Relaxed surfaces of PbHfO3 (R3c)

Miller indices refer to the conventional cell with roughly a = 5.8 Å, c = 14.4 Å. A slab's termination, or an adsorbate's site, needn't be the most stable one. Unless it was free, the lattice is the bulk crystal's, which may come from another functional.

A (11-20) slab (8 Hf, 24 O and 8 Pb atoms), relaxed in r2SCAN with the first 16 atoms held:
40
Lattice="5.8829 0 0 0.0828 8.2899 0 0 0 26.7601" pbc="T T F"
O 2.906 2.123 11.714
Hf 3.096 0.108 11.92
Pb 0.44 2.366 11.92
Hf 3.137 4.253 11.92
Pb 0.482 6.511 11.92
O 2.947 6.268 12.125
O 1.376 0.106 13.214
O 4.563 3.959 13.341
O 1.621 3.959 13.419
O 4.318 0.106 13.547
O 5.889 6.268 14.635
Hf 0.154 0.108 14.84
Pb 3.382 2.366 14.84
Hf 0.196 4.253 14.84
Pb 3.423 6.511 14.84
O 5.847 2.123 15.046
Pb 0.504 6.3 6.525
Pb 4.61 2.17 7.012
O 5.609 0.12 7.12
O 5.647 4.193 7.113
O 0.417 6.297 8.708
O 5.748 2.162 8.951
Hf 0.059 0.072 9.21
Hf 5.919 4.29 9.206
O 4.392 4.429 10.326
O 1.628 8.255 10.445
O 4.633 8.117 10.508
O 1.411 4.209 10.609
O 4.353 4.209 16.151
O 1.692 8.117 16.253
O 4.569 8.255 16.315
O 1.451 4.429 16.434
Hf 3.001 0.072 17.55
Hf 2.977 4.29 17.554
O 2.806 2.162 17.809
O 3.358 6.297 18.052
O 2.668 0.12 19.641
O 2.705 4.193 19.647
Pb 1.668 2.17 19.748
Pb 3.445 6.3 20.235
